Relaxed structures from a DFT study of interstitial C at the Σ5 (310)[001] symmetric tilt grain boundary in CsCl-type RuAl

They can include metastable forms and reference structures, such as a clean host or a free molecule. Learned potentials proposed many of the starting structures, and made any amorphous part.

A periodic cell (Al78CRu78), relaxed in r2SCAN with the first 24 atoms held:
157
Lattice="8.9491 0 0 0 9.4332 0 0 0 25.0331" pbc="T T T"
Ru 1.492 8.683 0.612
Ru 4.475 8.683 0.612
Ru 7.458 8.683 0.612
Al 0 4.099 0.861
Al 2.983 4.099 0.861
Al 5.966 4.099 0.861
Ru 1.492 5.923 1.692
Ru 4.475 5.923 1.692
Ru 7.458 5.923 1.692
Al 0 0.98 1.961
Al 2.983 0.98 1.961
Al 5.966 0.98 1.961
Al 0 8.631 23.527
Al 2.983 8.631 23.527
Al 5.966 8.631 23.527
Ru 1.492 3.82 23.87
Ru 4.475 3.82 23.87
Ru 7.458 3.82 23.87
Al 0 1.786 24.472
Al 2.983 1.786 24.472
Al 5.966 1.786 24.472
Ru 0 6.539 24.729
Ru 2.983 6.539 24.729
Ru 5.966 6.539 24.729
Ru 1.492 2.966 2.541
Ru 4.475 2.966 2.541
Ru 7.458 2.966 2.542
Al 0.001 7.762 2.623
Al 2.982 7.761 2.623
Al 5.966 7.762 2.622
Al 0 4.825 3.616
Al 2.984 4.825 3.616
Al 5.966 4.826 3.615
Ru 1.492 0.12 3.688
Ru 4.474 0.119 3.685
Ru 7.458 0.119 3.685
Al 0.001 2.055 4.535
Al 2.983 2.055 4.535
Al 5.967 2.053 4.535
Ru 1.491 6.745 4.475
Ru 4.474 6.747 4.472
Ru 7.458 6.747 4.472
Ru 1.492 3.907 5.481
Ru 4.478 3.905 5.482
Ru 7.455 3.905 5.482
Al 0.002 8.591 5.545
Al 2.982 8.591 5.545
Al 5.967 8.59 5.543
Al 2.992 5.845 6.345
Al 5.967 5.848 6.341
Al 8.942 5.845 6.345
Ru 1.493 1.086 6.436
Ru 4.474 1.081 6.43
Ru 7.461 1.081 6.43
Al 2.994 2.939 7.378
Al 5.968 2.93 7.39
Al 8.942 2.94 7.378
Ru 1.493 7.679 7.403
Ru 4.477 7.679 7.403
Ru 7.457 7.679 7.403
Ru 1.494 4.9 8.188
Ru 4.493 4.895 8.208
Ru 7.443 4.894 8.208
Al 0.005 0.167 8.312
Al 2.981 0.168 8.312
Al 5.968 0.17 8.306
Ru 1.494 2.066 9.346
Al 0.003 6.689 9.283
Al 2.984 6.689 9.284
Al 5.968 6.68 9.296
Ru 4.47 2.055 9.362
Ru 7.467 2.054 9.363
Al 2.99 4.062 9.923
Al 8.947 4.061 9.923
Al 5.968 4.012 10.017
Ru 4.473 8.542 10.182
Ru 7.463 8.542 10.182
Ru 1.494 8.551 10.2
Al 5.968 0.848 11.003
Al 0.002 0.857 11.043
Al 2.986 0.857 11.043
Ru 1.493 5.684 11.3
Ru 4.472 5.699 11.32
Ru 7.464 5.698 11.32
Al 0.005 7.705 11.985
Al 2.982 7.704 11.984
Al 5.968 7.716 11.968
Ru 3.184 3.033 12.071
Ru 8.749 3.033 12.07
Ru 5.968 2.908 12.215
C 1.492 2.135 12.49
Ru 4.512 0.661 13.143
Ru 7.425 0.657 13.143
Ru 1.494 0.265 13.157
Al 0 5.267 13.364
Al 2.988 5.267 13.364
Al 5.967 5.284 13.354
Ru 1.493 3.353 14.183
Ru 4.489 3.429 14.264
Ru 7.447 3.43 14.264
Al 3.094 8.342 14.529
Al 8.843 8.342 14.529
Al 5.968 8.373 14.511
Ru 1.494 6.42 15.022
Ru 4.491 6.372 15.081
Ru 7.445 6.371 15.081
Al 3.018 1.575 15.181
Al 5.968 1.604 15.179
Al 8.917 1.575 15.181
Al 0.015 4.552 16.131
Al 2.972 4.551 16.131
Al 5.967 4.541 16.16
Ru 1.493 9.243 16.196
Ru 4.495 9.255 16.26
Ru 7.442 9.255 16.26
Ru 1.493 2.643 16.991
Ru 4.475 2.65 17.034
Ru 7.46 2.65 17.033
Al 0.007 7.327 17.072
Al 2.979 7.328 17.072
Al 5.968 7.313 17.085
Ru 1.493 5.498 18.002
Ru 4.469 5.494 18.017
Ru 7.466 5.493 18.017
Al 0.015 0.824 18.079
Al 2.97 0.824 18.079
Al 5.968 0.836 18.106
Al 0.012 3.585 18.894
Al 2.973 3.585 18.895
Al 5.967 3.589 18.908
Ru 1.492 8.34 18.963
Ru 4.473 8.34 18.965
Ru 7.461 8.34 18.964
Ru 1.492 1.767 19.939
Ru 4.468 1.77 19.943
Ru 7.465 1.77 19.943
Al 0.003 6.501 19.915
Al 2.981 6.501 19.915
Al 5.966 6.5 19.915
Ru 1.492 4.581 20.765
Ru 4.473 4.577 20.767
Ru 7.46 4.577 20.767
Al 0.002 9.284 20.826
Al 2.982 9.284 20.826
Al 5.967 9.286 20.825
Al 0.003 2.809 21.822
Al 2.981 2.809 21.822
Al 5.966 2.808 21.82
Ru 1.492 7.427 21.879
Ru 4.475 7.427 21.881
Ru 7.457 7.427 21.88
Al 0.001 5.471 22.534
Al 2.983 5.472 22.535
Al 5.966 5.47 22.534
Ru 1.492 0.943 22.705
Ru 4.475 0.943 22.705
Ru 7.458 0.943 22.705

A periodic cell (Al78CRu78), relaxed in r2SCAN with the first 24 atoms held:
157
Lattice="8.9491 0 0 0 9.4332 0 0 0 25.0331" pbc="T T T"
Ru 1.492 8.683 0.612
Ru 4.475 8.683 0.612
Ru 7.458 8.683 0.612
Al 0 4.099 0.861
Al 2.983 4.099 0.861
Al 5.966 4.099 0.861
Ru 1.492 5.923 1.692
Ru 4.475 5.923 1.692
Ru 7.458 5.923 1.692
Al 0 0.98 1.961
Al 2.983 0.98 1.961
Al 5.966 0.98 1.961
Al 0 8.631 23.527
Al 2.983 8.631 23.527
Al 5.966 8.631 23.527
Ru 1.492 3.82 23.87
Ru 4.475 3.82 23.87
Ru 7.458 3.82 23.87
Al 0 1.786 24.472
Al 2.983 1.786 24.472
Al 5.966 1.786 24.472
Ru 0 6.539 24.729
Ru 2.983 6.539 24.729
Ru 5.966 6.539 24.729
Ru 1.487 2.969 2.537
Ru 4.47 2.969 2.538
Ru 7.453 2.97 2.536
Al 2.976 7.762 2.623
Al 5.96 7.764 2.619
Al 8.944 7.764 2.621
Al 2.972 4.834 3.613
Al 5.955 4.834 3.61
Al 8.937 4.835 3.61
Ru 1.483 0.125 3.683
Ru 4.467 0.121 3.681
Ru 7.449 0.125 3.682
Al 2.966 2.066 4.525
Al 5.955 2.066 4.525
Al 8.934 2.065 4.527
Ru 1.475 6.753 4.473
Ru 4.463 6.755 4.473
Ru 7.442 6.756 4.47
Ru 1.468 3.921 5.473
Ru 4.46 3.917 5.474
Ru 7.438 3.917 5.475
Al 2.962 8.599 5.541
Al 5.953 8.6 5.541
Al 8.931 8.601 5.538
Al 2.963 5.862 6.337
Al 5.958 5.857 6.347
Al 8.907 5.857 6.345
Ru 1.463 1.1 6.418
Ru 4.456 1.096 6.406
Ru 7.437 1.1 6.427
Al 2.956 2.962 7.35
Al 5.954 2.96 7.376
Al 8.908 2.961 7.378
Ru 1.46 7.692 7.396
Ru 4.456 7.699 7.397
Ru 7.434 7.699 7.402
Ru 1.449 4.926 8.182
Ru 4.453 4.925 8.188
Ru 7.418 4.903 8.236
Al 2.951 0.181 8.284
Al 5.948 0.194 8.301
Al 8.917 0.19 8.303
Ru 1.459 2.078 9.311
Ru 4.43 2.069 9.266
Al 2.961 6.728 9.273
Al 5.948 6.713 9.285
Al 8.913 6.709 9.29
Ru 7.427 2.093 9.403
Al 2.91 4.085 9.899
Al 5.869 4.03 10.009
Al 8.941 4.051 9.971
Ru 1.465 8.579 10.178
Ru 4.443 8.609 10.176
Ru 7.421 8.586 10.184
Al 5.881 0.942 11.036
Al 8.932 0.872 11.017
Al 2.915 0.952 10.995
Ru 7.454 5.646 11.336
Ru 1.491 5.729 11.301
Ru 4.468 5.808 11.261
Ru 3.69 3.071 11.905
Al 8.909 7.708 11.952
Al 2.948 7.771 11.969
Al 5.959 7.753 11.953
Ru 8.827 2.977 12.139
Ru 6.249 3.032 12.227
Ru 1.469 0.458 13.12
Ru 7.453 0.642 13.138
Ru 4.428 0.604 13.167
C 2.851 1.937 13.226
Al 3.069 5.265 13.308
Al 0.057 5.257 13.35
Al 5.972 5.31 13.367
Ru 1.65 3.315 14.117
Ru 4.602 3.407 14.307
Ru 7.559 3.426 14.334
Al 3.026 8.322 14.528
Al 6.017 8.338 14.512
Al 8.948 8.316 14.516
Ru 1.545 6.344 15.043
Ru 4.514 6.364 15.093
Ru 7.502 6.35 15.083
Al 0.049 1.565 15.173
Al 6.023 1.568 15.196
Al 3.048 1.583 15.354
Al 3.023 4.505 16.128
Al 0.08 4.534 16.155
Al 6.006 4.539 16.173
Ru 1.517 9.213 16.227
Ru 4.517 9.223 16.239
Ru 7.494 9.235 16.242
Ru 1.516 2.634 17.036
Ru 7.501 2.632 17.045
Ru 4.536 2.636 17.082
Al 0.038 7.301 17.079
Al 3.015 7.305 17.082
Al 6.003 7.305 17.085
Ru 1.533 5.478 18.014
Ru 4.503 5.48 18.026
Ru 7.497 5.482 18.023
Al 0.035 0.806 18.091
Al 3.008 0.805 18.096
Al 6.001 0.801 18.1
Al 0.028 3.579 18.919
Al 3.006 3.574 18.915
Al 6.005 3.584 18.93
Ru 1.519 8.325 18.97
Ru 4.5 8.324 18.971
Ru 7.486 8.323 18.968
Ru 1.514 1.757 19.944
Ru 7.482 1.756 19.949
Al 0.026 6.489 19.92
Al 3.004 6.49 19.923
Al 5.99 6.488 19.92
Ru 4.497 1.756 19.951
Ru 1.51 4.575 20.776
Ru 4.491 4.572 20.778
Ru 7.478 4.573 20.782
Al 0.02 9.275 20.829
Al 2.999 9.276 20.83
Al 5.985 9.274 20.828
Al 0.016 2.803 21.823
Al 2.993 2.803 21.823
Al 5.98 2.804 21.825
Ru 1.503 7.422 21.886
Ru 4.487 7.422 21.885
Ru 7.47 7.422 21.884
Al 0.015 5.469 22.54
Al 2.995 5.468 22.54
Al 5.978 5.469 22.54
Ru 1.497 0.941 22.707
Ru 4.48 0.94 22.708
Ru 7.463 0.94 22.708

A periodic cell (Al78CRu78), relaxed in r2SCAN with the first 24 atoms held:
157
Lattice="8.9491 0 0 0 9.4332 0 0 0 25.0331" pbc="T T T"
Ru 1.492 8.683 0.612
Ru 4.475 8.683 0.612
Ru 7.458 8.683 0.612
Al 0 4.099 0.861
Al 2.983 4.099 0.861
Al 5.966 4.099 0.861
Ru 1.492 5.923 1.692
Ru 4.475 5.923 1.692
Ru 7.458 5.923 1.692
Al 0 0.98 1.961
Al 2.983 0.98 1.961
Al 5.966 0.98 1.961
Al 0 8.631 23.527
Al 2.983 8.631 23.527
Al 5.966 8.631 23.527
Ru 1.492 3.82 23.87
Ru 4.475 3.82 23.87
Ru 7.458 3.82 23.87
Al 0 1.786 24.472
Al 2.983 1.786 24.472
Al 5.966 1.786 24.472
Ru 0 6.539 24.729
Ru 2.983 6.539 24.729
Ru 5.966 6.539 24.729
Ru 1.492 2.965 2.542
Ru 4.474 2.964 2.539
Ru 7.458 2.964 2.539
Al 0.002 7.758 2.624
Al 2.982 7.758 2.624
Al 5.966 7.758 2.624
Al -0.001 4.819 3.617
Al 2.985 4.82 3.616
Al 5.967 4.821 3.614
Ru 1.492 0.114 3.684
Ru 4.475 0.114 3.682
Ru 7.458 0.114 3.682
Al 0 2.048 4.532
Al 2.985 2.048 4.532
Al 5.967 2.048 4.531
Ru 1.492 6.733 4.476
Ru 4.474 6.736 4.474
Ru 7.459 6.736 4.474
Ru 1.493 3.895 5.48
Ru 4.478 3.894 5.481
Ru 7.456 3.894 5.481
Al 0.003 8.577 5.542
Al 2.982 8.576 5.542
Al 5.967 8.579 5.536
Al 5.968 5.828 6.344
Ru 1.494 1.074 6.424
Ru 4.478 1.069 6.424
Ru 7.458 1.069 6.424
Al 2.989 5.826 6.353
Al 8.947 5.826 6.353
Al 2.993 2.924 7.375
Al 5.968 2.912 7.39
Al 8.944 2.924 7.375
Ru 1.493 7.657 7.394
Ru 4.484 7.659 7.393
Ru 7.453 7.659 7.394
Ru 1.494 4.875 8.22
Ru 4.494 4.867 8.216
Ru 7.445 4.867 8.216
Al 2.995 0.147 8.289
Al 8.943 0.147 8.288
Al 5.969 0.151 8.299
Ru 1.495 2.025 9.321
Al 3.012 6.666 9.266
Al 5.969 6.655 9.293
Al 8.927 6.665 9.268
Ru 4.474 2.024 9.368
Ru 7.464 2.024 9.368
Al 3.013 3.995 9.937
Al 8.927 3.994 9.94
Al 5.97 3.991 10.017
Ru 1.494 8.531 10.147
Ru 4.48 8.521 10.176
Ru 7.458 8.52 10.176
Al 0.014 0.827 11.004
Al 2.975 0.829 11.004
Al 5.97 0.838 11.023
Ru 1.496 5.693 11.252
Ru 4.482 5.671 11.347
Ru 7.456 5.671 11.345
Al 0.018 7.718 11.96
Al 2.971 7.719 11.96
Al 5.97 7.703 11.966
Ru 3.14 2.944 12.129
Ru 8.783 2.938 12.13
Ru 5.965 2.933 12.224
C 1.484 3.993 12.319
Ru 1.493 0.486 13.099
Ru 4.483 0.696 13.136
Ru 7.449 0.685 13.137
Al 0.009 5.33 13.39
Al 2.975 5.328 13.389
Al 5.968 5.311 13.379
Ru 1.491 3.409 14.26
Ru 4.488 3.461 14.267
Ru 7.444 3.461 14.267
Al 2.987 8.383 14.501
Al 5.966 8.408 14.494
Al 8.947 8.381 14.502
Al 2.992 1.606 15.146
Al 8.941 1.605 15.145
Ru 1.492 6.41 15.114
Ru 4.476 6.426 15.074
Ru 7.458 6.426 15.076
Al 5.966 1.622 15.161
Al 0.002 4.573 16.156
Al 2.982 4.573 16.156
Al 5.966 4.584 16.16
Ru 1.492 9.279 16.225
Ru 4.476 9.283 16.224
Ru 7.458 9.283 16.224
Ru 1.492 2.671 17.033
Ru 4.477 2.669 17.023
Ru 7.456 2.669 17.023
Al 0 7.359 17.082
Al 2.984 7.359 17.082
Al 5.966 7.356 17.073
Ru 1.492 5.514 18.026
Ru 4.474 5.52 18.02
Ru 7.459 5.52 18.021
Al 0.003 0.843 18.081
Al 2.98 0.843 18.081
Al 5.967 0.843 18.083
Al 2.986 3.602 18.904
Al 5.966 3.606 18.902
Al 8.946 3.602 18.904
Ru 1.492 8.355 18.965
Ru 4.475 8.358 18.961
Ru 7.457 8.359 18.961
Ru 1.491 1.78 19.944
Ru 4.474 1.781 19.939
Ru 7.458 1.781 19.939
Al 2.985 6.516 19.921
Al 5.966 6.516 19.918
Al 8.947 6.516 19.921
Ru 1.491 4.588 20.769
Ru 4.474 4.588 20.77
Ru 7.457 4.588 20.77
Al 0 9.294 20.826
Al 2.983 9.294 20.826
Al 5.966 9.296 20.826
Al 2.984 2.814 21.823
Al 5.966 2.814 21.822
Al 8.948 2.814 21.823
Ru 1.491 7.434 21.878
Ru 4.474 7.434 21.88
Ru 7.457 7.434 21.88
Al 0.001 5.476 22.536
Al 2.982 5.476 22.536
Al 5.966 5.476 22.536
Ru 1.491 0.946 22.704
Ru 4.474 0.946 22.704
Ru 7.458 0.946 22.704

A periodic cell (Al78CRu78), relaxed in r2SCAN with the first 24 atoms held:
157
Lattice="8.9491 0 0 0 9.4332 0 0 0 25.0331" pbc="T T T"
Ru 1.492 8.683 0.612
Ru 4.475 8.683 0.612
Ru 7.458 8.683 0.612
Al 0 4.099 0.861
Al 2.983 4.099 0.861
Al 5.966 4.099 0.861
Ru 1.492 5.923 1.692
Ru 4.475 5.923 1.692
Ru 7.458 5.923 1.692
Al 0 0.98 1.961
Al 2.983 0.98 1.961
Al 5.966 0.98 1.961
Al 0 8.631 23.527
Al 2.983 8.631 23.527
Al 5.966 8.631 23.527
Ru 1.492 3.82 23.87
Ru 4.475 3.82 23.87
Ru 7.458 3.82 23.87
Al 0 1.786 24.472
Al 2.983 1.786 24.472
Al 5.966 1.786 24.472
Ru 0 6.539 24.729
Ru 2.983 6.539 24.729
Ru 5.966 6.539 24.729
Ru 1.492 2.958 2.538
Ru 4.475 2.958 2.54
Ru 7.457 2.958 2.539
Al 0.002 7.755 2.624
Al 2.982 7.755 2.625
Al 5.966 7.752 2.628
Al 0.002 4.806 3.618
Al 2.982 4.806 3.618
Al 5.966 4.808 3.617
Ru 1.492 0.107 3.687
Ru 4.474 0.103 3.682
Ru 7.458 0.103 3.682
Al 0 2.029 4.536
Al 2.984 2.029 4.536
Al 5.967 2.029 4.537
Ru 1.491 6.719 4.476
Ru 4.468 6.72 4.473
Ru 7.465 6.72 4.473
Ru 1.492 3.864 5.484
Ru 4.473 3.872 5.48
Ru 7.46 3.872 5.48
Al 0.004 8.555 5.544
Al 2.98 8.556 5.544
Al 5.967 8.557 5.539
Al 5.967 5.814 6.321
Ru 4.468 1.04 6.43
Ru 7.467 1.04 6.43
Al 0.018 5.796 6.357
Al 2.967 5.796 6.357
Ru 1.493 1.047 6.452
Al 0.007 2.89 7.391
Al 2.979 2.89 7.391
Al 5.967 2.873 7.373
Ru 1.493 7.631 7.41
Ru 4.473 7.621 7.393
Ru 7.461 7.622 7.394
Ru 1.494 4.819 8.247
Ru 4.505 4.839 8.186
Ru 7.431 4.839 8.186
Al 2.988 0.11 8.308
Al 5.967 0.096 8.287
Al 8.948 0.111 8.308
Ru 4.485 1.966 9.336
Ru 7.452 1.966 9.336
Al 0.001 6.617 9.273
Al 2.986 6.618 9.273
Al 5.967 6.614 9.285
Ru 1.494 2.064 9.523
Al 3.143 3.99 9.943
Al 8.793 3.99 9.943
Al 5.968 3.942 10.004
Ru 1.494 8.482 10.196
Ru 4.482 8.463 10.178
Ru 7.454 8.463 10.177
Al 5.969 0.8 11.011
Al 3.039 0.747 11.051
Al 8.898 0.746 11.051
C 1.494 3.404 11.13
Ru 1.493 5.496 11.299
Ru 4.485 5.641 11.343
Ru 7.451 5.642 11.343
Al 0.015 7.639 11.967
Al 2.971 7.639 11.968
Al 5.968 7.661 11.971
Ru 3.105 2.912 12.16
Ru 5.967 2.903 12.229
Ru 8.832 2.911 12.16
Ru 1.494 0.582 13.12
Ru 4.502 0.776 13.155
Ru 7.436 0.774 13.155
Al 5.968 5.34 13.392
Al 2.994 5.354 13.408
Al 8.943 5.354 13.408
Ru 1.493 3.517 14.199
Ru 4.482 3.509 14.245
Ru 7.454 3.509 14.244
Al 2.99 8.431 14.491
Al 8.947 8.431 14.491
Al 5.968 8.451 14.494
Al 0.02 1.671 15.128
Al 2.967 1.671 15.127
Ru 1.494 6.469 15.114
Ru 4.48 6.476 15.084
Ru 7.457 6.476 15.083
Al 5.969 1.679 15.178
Al 0.011 4.615 16.145
Al 2.976 4.615 16.145
Al 5.968 4.621 16.154
Ru 1.494 9.324 16.216
Ru 4.474 9.33 16.214
Ru 7.463 9.33 16.214
Ru 1.494 2.709 17.005
Ru 4.471 2.711 17.011
Ru 7.465 2.711 17.011
Al 0 7.399 17.075
Al 2.987 7.399 17.075
Al 5.968 7.401 17.072
Ru 1.493 5.552 18.025
Ru 4.475 5.553 18.017
Ru 7.461 5.553 18.017
Al 0.003 0.878 18.073
Al 2.983 0.878 18.073
Al 5.968 0.878 18.073
Al 0.002 3.631 18.893
Al 2.983 3.631 18.893
Al 5.967 3.633 18.891
Ru 1.493 8.389 18.958
Ru 4.476 8.389 18.956
Ru 7.458 8.389 18.956
Ru 1.492 1.806 19.931
Ru 4.477 1.807 19.933
Ru 7.457 1.806 19.933
Al 2.986 6.54 19.916
Al 5.967 6.539 19.914
Al 8.948 6.54 19.916
Ru 1.492 4.605 20.764
Ru 4.475 4.605 20.763
Ru 7.458 4.605 20.764
Al 0 9.316 20.823
Al 2.985 9.317 20.823
Al 5.967 9.316 20.823
Al 0 2.824 21.82
Al 2.984 2.824 21.82
Al 5.967 2.825 21.821
Ru 1.492 7.446 21.872
Ru 4.475 7.446 21.874
Ru 7.458 7.446 21.874
Al 0 5.485 22.534
Al 2.984 5.485 22.534
Al 5.966 5.486 22.533
Ru 1.492 0.952 22.701
Ru 4.475 0.952 22.702
Ru 7.458 0.952 22.702

A periodic cell (Al78CRu78), relaxed in r2SCAN with the first 24 atoms held:
157
Lattice="8.9491 0 0 0 9.4332 0 0 0 25.0331" pbc="T T T"
Ru 1.492 8.683 0.612
Ru 4.475 8.683 0.612
Ru 7.458 8.683 0.612
Al 0 4.099 0.861
Al 2.983 4.099 0.861
Al 5.966 4.099 0.861
Ru 1.492 5.923 1.692
Ru 4.475 5.923 1.692
Ru 7.458 5.923 1.692
Al 0 0.98 1.961
Al 2.983 0.98 1.961
Al 5.966 0.98 1.961
Al 0 8.631 23.527
Al 2.983 8.631 23.527
Al 5.966 8.631 23.527
Ru 1.492 3.82 23.87
Ru 4.475 3.82 23.87
Ru 7.458 3.82 23.87
Al 0 1.786 24.472
Al 2.983 1.786 24.472
Al 5.966 1.786 24.472
Ru 0 6.539 24.729
Ru 2.983 6.539 24.729
Ru 5.966 6.539 24.729
Ru 1.492 2.961 2.531
Ru 4.475 2.961 2.531
Ru 7.458 2.961 2.531
Al 0 7.756 2.619
Al 2.983 7.756 2.619
Al 5.966 7.756 2.619
Al 0 4.815 3.609
Al 2.983 4.815 3.608
Al 5.967 4.815 3.608
Ru 1.491 0.107 3.676
Ru 4.475 0.108 3.676
Ru 7.457 0.108 3.676
Al 0 2.043 4.521
Al 2.983 2.043 4.521
Al 5.967 2.043 4.521
Ru 1.491 6.728 4.467
Ru 4.474 6.728 4.467
Ru 7.457 6.728 4.468
Ru 1.492 3.887 5.467
Ru 4.475 3.887 5.467
Ru 7.458 3.886 5.467
Al -0.001 8.565 5.53
Al 2.983 8.565 5.53
Al 5.967 8.565 5.53
Al 2.984 5.814 6.34
Al 5.97 5.814 6.341
Al 8.947 5.814 6.341
Ru 1.492 1.059 6.404
Ru 4.476 1.059 6.404
Ru 7.459 1.06 6.404
Al 0.001 2.913 7.359
Al 2.984 2.911 7.357
Al 5.968 2.913 7.359
Ru 1.492 7.643 7.383
Ru 4.476 7.643 7.383
Ru 7.458 7.643 7.385
Ru 1.49 4.856 8.201
Ru 4.479 4.855 8.201
Ru 7.459 4.854 8.211
Al 0 0.138 8.268
Al 2.985 0.142 8.268
Al 5.969 0.138 8.268
Ru 1.494 2.02 9.31
Ru 4.476 2.02 9.311
Ru 7.46 2.021 9.31
Al 0.004 6.636 9.276
Al 2.984 6.639 9.27
Al 5.964 6.636 9.276
Al 2.985 3.981 9.947
Al 0.004 3.978 9.975
Al 5.966 3.978 9.975
Ru 1.493 8.52 10.135
Ru 4.477 8.52 10.135
Ru 7.459 8.504 10.148
Al 2.985 0.86 10.979
Al 5.98 0.852 10.956
Al 8.939 0.852 10.956
Ru 1.502 5.625 11.318
Ru 4.466 5.626 11.317
Ru 7.458 5.645 11.321
Al 0.03 7.714 11.927
Al 2.985 7.714 11.91
Al 5.94 7.714 11.927
Ru 2.982 2.986 12.134
Ru 5.998 2.946 12.168
Ru 8.914 2.946 12.168
Ru 1.438 0.515 13.021
Ru 4.531 0.515 13.022
Ru 7.459 0.779 13.095
Al 2.985 5.401 13.377
Al 5.981 5.413 13.364
Al 8.933 5.413 13.363
Ru 7.457 3.539 14.191
Ru 1.447 3.581 14.172
Ru 4.518 3.581 14.174
Al 2.983 8.359 14.441
Al 5.989 8.419 14.469
Al 8.927 8.419 14.469
Al 2.983 1.704 14.56
Al 5.979 1.685 15.088
Al 8.937 1.685 15.088
Ru 1.481 6.472 15.123
Ru 4.486 6.472 15.125
Ru 7.458 6.465 15.111
Al 2.983 4.635 16.122
Al 5.983 4.601 16.139
Al 8.933 4.601 16.138
Ru 7.458 9.324 16.19
Ru 1.543 9.362 16.186
Ru 4.424 9.363 16.186
C 2.984 1.366 16.528
Ru 1.549 2.659 16.974
Ru 4.418 2.659 16.975
Ru 7.458 2.689 16.999
Al 2.983 7.372 17.1
Al 5.969 7.396 17.083
Al 8.947 7.396 17.083
Ru 1.486 5.506 18.006
Ru 4.481 5.506 18.007
Ru 7.458 5.539 18.01
Al 5.98 0.847 18.079
Al 8.936 0.848 18.079
Al 2.983 0.727 18.383
Al 2.983 3.628 18.93
Al 5.985 3.625 18.894
Al 8.931 3.625 18.894
Ru 1.465 8.332 18.982
Ru 4.501 8.333 18.981
Ru 7.458 8.367 18.967
Ru 7.458 1.792 19.931
Al 2.983 6.501 19.914
Al 5.98 6.499 19.918
Al 8.936 6.498 19.918
Ru 1.458 1.812 19.955
Ru 4.508 1.812 19.956
Ru 1.487 4.588 20.776
Ru 4.479 4.588 20.776
Ru 7.458 4.589 20.779
Al 5.975 9.302 20.833
Al 8.941 9.302 20.833
Al 2.983 9.291 20.867
Al 2.983 2.817 21.827
Al 5.978 2.821 21.84
Al 8.938 2.821 21.84
Ru 1.49 7.435 21.876
Ru 4.478 7.435 21.875
Ru 7.458 7.436 21.882
Al 0.001 5.481 22.54
Al 2.984 5.48 22.536
Al 5.966 5.481 22.54
Ru 1.49 0.95 22.707
Ru 4.476 0.95 22.707
Ru 7.458 0.945 22.71
